Relaxed point defects in NbS3 (P-1)

Each is one defect in a periodic cell, named by the atoms that it adds and removes. Nearby atoms may have rearranged, and its site needn't be the most stable one. Unless it was free, the lattice is the bulk crystal's, which may come from another functional.

One interstitial V atom (Nb16S48V, charge +1, atomic moments summing to 1.8 μB), loosely relaxed in HSE06:
65
Lattice="-1.1456 6.7321 9.1206 -1.143 -6.777 9.1034 9.9891 6.7526 0.0023" pbc="T T T"
S 1.793 2.405 1.577
S 4.663 2.538 1.585
S 9.15 5.946 1.787
Nb 0.583 0.843 3.103
Nb 5.671 4.144 3.257
S 3.174 0.835 4.002
S 8.116 7.589 4.04
S 3.174 4.162 4.139
S 8.168 4.176 4.201
S 0.669 -0.804 5.012
S 0.665 2.477 5.022
S 5.686 5.95 5.019
S 5.697 2.45 5.087
Nb 3.199 -0.667 5.929
Nb 3.193 2.333 5.936
Nb 3.209 6.065 5.89
Nb 8.174 6.061 5.946
Nb 8.273 2.3 6.021
Nb 8.179 9.116 5.952
S 2.191 -2.566 7.342
S -0.783 -2.538 7.441
S 2.2 4.222 7.374
S 4.191 4.212 7.384
S 7.215 4.186 7.412
S 7.203 10.979 7.427
S -0.794 4.197 7.475
S 4.377 7.592 7.468
S -0.751 0.832 7.596
S 2.314 7.588 7.63
S 2.201 0.828 7.655
S 4.207 0.83 7.659
S 7.243 7.587 7.703
S 7.193 0.83 7.817
V -0.963 -5.921 9.504
S 0.496 -0.969 10.61
S 5.5 -0.927 10.708
S 0.49 2.578 10.689
S 5.532 2.558 10.732
S 8.487 5.818 10.655
S 3.529 5.871 10.697
S 0.652 6.028 10.666
S 5.535 9.259 10.747
S 3.417 -0.932 10.834
S 3.419 2.557 10.838
S 5.545 5.881 10.764
S 8.481 9.298 10.762
S 8.003 2.491 10.903
Nb -0.513 -2.662 12.204
Nb -0.458 0.742 12.225
Nb 4.522 0.812 12.226
Nb -0.513 4.38 12.192
Nb 4.504 7.572 12.292
Nb 4.527 4.255 12.369
S 2.031 0.795 13.059
S 2.038 4.247 13.246
S 7.053 7.549 13.168
S 7.025 4.238 13.32
S -0.43 2.522 14.008
S -0.428 -0.918 14.068
S 4.542 2.449 14.126
S 4.548 5.948 14.203
Nb 2.056 2.329 14.979
Nb 7.121 6.094 15.155
S -1.276 0.81 16.432
S 3.036 4.172 16.491

One interstitial V atom (Nb16S48V, atomic moments summing to 1 μB), relaxed in HSE06:
65
Lattice="-1.1456 6.7321 9.1206 -1.143 -6.777 9.1034 9.9891 6.7526 0.0023" pbc="T T T"
S 1.772 2.411 1.627
S 4.642 2.536 1.598
S 9.141 5.931 1.755
Nb 0.577 0.789 3.1
Nb 5.671 4.145 3.259
S 3.171 0.823 4.001
S 8.12 7.58 4.037
S 3.179 4.186 4.143
S 8.165 4.178 4.201
S 0.674 -0.813 5.022
S 0.663 2.483 4.982
S 5.693 5.95 5.023
S 5.689 2.45 5.087
Nb 3.195 -0.67 5.931
Nb 3.174 2.335 5.926
Nb 3.213 6.066 5.907
Nb 8.178 6.064 5.945
Nb 8.194 9.125 5.938
Nb 8.281 2.299 6.009
S 2.185 -2.576 7.33
S -0.778 -2.54 7.422
S 2.202 4.216 7.382
S 4.193 4.201 7.39
S 7.221 4.187 7.406
S 7.205 10.978 7.433
S -0.792 4.194 7.48
S 4.375 7.598 7.474
S -0.747 0.845 7.586
S 2.296 7.598 7.631
S 2.194 0.828 7.652
S 4.199 0.838 7.654
S 7.248 7.603 7.693
S 7.192 0.847 7.816
V -0.971 -5.91 9.532
S 0.49 -0.953 10.502
S 8.49 5.829 10.542
S 0.645 6.019 10.627
S 5.508 -0.93 10.705
S 0.488 2.542 10.737
S 3.529 5.868 10.697
S 5.52 9.257 10.743
S 3.415 -0.932 10.843
S 5.597 2.555 10.765
S 5.545 5.883 10.769
S 8.483 9.261 10.819
S 8.017 2.509 10.929
S 3.429 2.555 10.852
Nb -0.511 -2.475 12.221
Nb -0.463 0.613 12.212
Nb 4.534 0.809 12.225
Nb -0.516 4.392 12.183
Nb 4.498 7.569 12.298
Nb 4.535 4.256 12.371
S 2.039 0.767 13.061
S 2.043 4.245 13.248
S 7.043 7.525 13.171
S 7.022 4.273 13.328
S -0.429 2.488 13.967
S -0.421 -0.892 14.137
S 4.548 2.448 14.125
S 4.54 5.946 14.211
Nb 2.05 2.321 14.969
Nb 7.123 6.101 15.175
S -1.28 0.831 16.465
S 3.03 4.167 16.493

One interstitial V atom (Nb16S48V, charge -1, atomic moments summing to 1.8 μB), relaxed in HSE06:
65
Lattice="-1.1456 6.7321 9.1206 -1.143 -6.777 9.1034 9.9891 6.7526 0.0023" pbc="T T T"
S 1.801 2.409 1.643
S 4.666 2.511 1.673
S 9.151 5.938 1.745
Nb 0.589 0.781 3.109
Nb 5.67 4.255 3.246
S 3.172 0.793 4.006
S 8.121 7.567 4.035
S 3.181 4.208 4.142
S 8.166 4.205 4.2
S 0.67 -0.812 5.036
S 5.693 2.442 5.027
S 0.669 2.483 4.983
S 5.694 5.959 5.07
Nb 3.199 -0.666 5.949
Nb 3.192 2.335 5.911
Nb 3.209 6.073 5.919
Nb 8.181 9.128 5.926
Nb 8.261 2.302 5.993
Nb 8.181 6.071 5.956
S 2.184 -2.579 7.336
S -0.783 -2.548 7.422
S 2.209 4.211 7.382
S 4.2 4.198 7.377
S 7.216 4.186 7.4
S 7.206 10.972 7.435
S -0.791 4.189 7.483
S 4.368 7.614 7.483
S -0.75 0.861 7.589
S 2.294 7.617 7.629
S 2.197 0.847 7.65
S 4.202 0.853 7.663
S 7.245 7.613 7.697
S 7.198 0.863 7.832
V -0.953 -5.899 9.543
S 0.48 -0.952 10.494
S 5.492 -0.93 10.63
S 8.48 5.822 10.553
S 3.524 5.855 10.606
S 0.655 6.023 10.625
S 0.491 2.543 10.75
S 5.536 5.862 10.653
S 3.411 -0.938 10.756
S 5.515 2.548 10.793
S 8.486 9.265 10.818
S 3.428 2.55 10.899
S 5.539 9.238 10.854
S 8.033 2.496 10.959
Nb -0.501 -2.478 12.223
Nb -0.467 0.607 12.216
Nb 4.52 0.725 12.23
Nb -0.514 4.405 12.187
Nb 4.505 7.406 12.3
Nb 4.526 4.36 12.357
S 2.032 0.748 13.06
S 7.052 7.493 13.173
S 2.032 4.269 13.251
S 7.028 4.286 13.325
S -0.435 2.49 13.96
S -0.421 -0.895 14.146
S 4.544 2.455 14.081
S 4.549 5.954 14.271
Nb 2.058 2.326 14.957
Nb 7.121 6.1 15.188
S -1.287 0.849 16.461
S 3.029 4.159 16.492

One interstitial V atom (Nb16S48V, charge -2, atomic moments summing to 1 μB), loosely relaxed in HSE06:
65
Lattice="-1.1456 6.7321 9.1206 -1.143 -6.777 9.1034 9.9891 6.7526 0.0023" pbc="T T T"
S 1.801 2.407 1.648
S 4.678 2.52 1.709
S 9.163 5.936 1.732
Nb 0.596 0.77 3.113
Nb 5.658 4.363 3.232
S 3.177 0.788 4.005
S 8.13 7.546 4.034
S 3.169 4.233 4.143
S 8.174 4.231 4.201
S 0.68 -0.807 5.046
S 5.697 2.447 4.99
S 0.673 2.481 4.979
S 5.698 5.957 5.115
Nb 3.206 2.344 5.899
Nb 3.212 6.078 5.936
Nb 8.174 9.123 5.918
Nb 3.205 -0.661 5.952
Nb 8.249 2.305 5.985
Nb 8.185 6.075 5.968
S 2.193 -2.579 7.334
S -0.778 -2.552 7.422
S 2.214 4.212 7.39
S 4.205 4.195 7.377
S 7.219 4.184 7.403
S 7.204 10.969 7.433
S -0.791 4.186 7.475
S 4.371 7.626 7.501
S -0.747 0.872 7.592
S 2.203 0.863 7.641
S 2.309 7.631 7.645
S 4.21 0.867 7.661
S 7.247 7.619 7.705
S 7.196 0.87 7.842
V -0.957 -5.902 9.549
S 0.474 -0.954 10.494
S 5.45 -0.933 10.54
S 8.474 5.819 10.563
S 3.519 5.853 10.587
S 5.535 5.854 10.631
S 0.666 6.025 10.62
S 3.402 -0.941 10.652
S 0.496 2.536 10.761
S 5.481 2.522 10.819
S 8.488 9.264 10.827
S 3.415 2.529 10.939
S 5.545 9.256 10.905
S 8.04 2.492 10.959
Nb -0.501 -2.476 12.232
Nb -0.468 0.6 12.224
Nb 4.507 0.62 12.241
Nb -0.51 4.411 12.192
Nb 4.508 7.381 12.297
Nb 4.52 4.368 12.35
S 2.019 0.722 13.066
S 7.054 7.485 13.173
S 2.03 4.277 13.255
S 7.029 4.285 13.326
S -0.436 2.488 13.961
S 4.545 2.442 14.051
S -0.43 -0.894 14.162
S 4.555 5.953 14.278
Nb 2.069 2.323 14.95
Nb 7.114 6.104 15.191
S -1.299 0.857 16.461
S 3.039 4.157 16.479

One interstitial V atom (Nb16S48V, charge -3, atomic moments summing to 1.8 μB), loosely relaxed in HSE06:
65
Lattice="-1.1456 6.7321 9.1206 -1.143 -6.777 9.1034 9.9891 6.7526 0.0023" pbc="T T T"
S 9.521 5.838 1.547
S 4.203 2.51 1.88
Nb 0.643 0.64 3.134
Nb 5.631 4.301 3.117
S 3.119 0.779 4.032
S 8.143 7.504 3.956
S 8.151 4.242 4.152
S 3.155 4.305 4.215
S 0.674 2.462 4.944
S 5.652 2.478 4.977
S 5.693 5.883 5.039
S 0.68 -0.796 5.115
Nb 8.184 9.1 5.845
Nb 8.178 2.341 5.896
Nb 3.168 2.366 5.91
Nb 8.183 6.081 5.932
Nb 3.172 -0.682 5.97
Nb 3.228 6.131 6.059
S 4.791 7.638 7.312
S -0.813 -2.557 7.371
S 2.198 -2.568 7.4
S -0.827 4.176 7.377
S 2.185 4.211 7.411
S 7.184 4.209 7.383
S -0.673 0.873 7.515
S 4.176 4.202 7.468
S 4.222 0.87 7.602
S 7.176 0.862 7.636
S 7.253 7.632 7.623
S 2.229 0.869 7.695
S 2.118 7.635 7.764
V 4.013 7.571 9.55
S 3.465 -0.942 10.549
S 5.453 -0.95 10.48
S 0.524 -0.904 10.625
S 0.431 5.818 10.553
S 8.488 5.846 10.579
S 5.68 5.992 10.625
S 0.486 -4.233 10.829
S 3.481 2.52 10.814
S 5.475 2.543 10.756
S 3.004 5.876 10.813
S 5.693 9.177 10.85
S 8.478 9.252 10.83
S 0.525 2.504 10.902
S 8.419 2.523 10.918
Nb 4.51 0.605 12.208
Nb 4.474 4.432 12.2
Nb -0.492 -2.387 12.342
Nb -0.513 0.627 12.279
Nb -0.51 4.341 12.345
Nb 4.444 7.456 12.251
S 2.037 0.734 13.145
S 7.008 7.508 13.128
S 2.001 4.213 13.321
S 7.017 4.272 13.262
S 4.545 2.488 13.945
S -0.479 2.428 14.089
S 4.513 5.919 14.189
S -0.466 -0.8 14.262
Nb 2.074 2.284 15.079
Nb 7.04 6.069 15.078
S 3.043 4.156 16.539
S 6.027 4.153 16.46
S -1.942 0.851 16.78
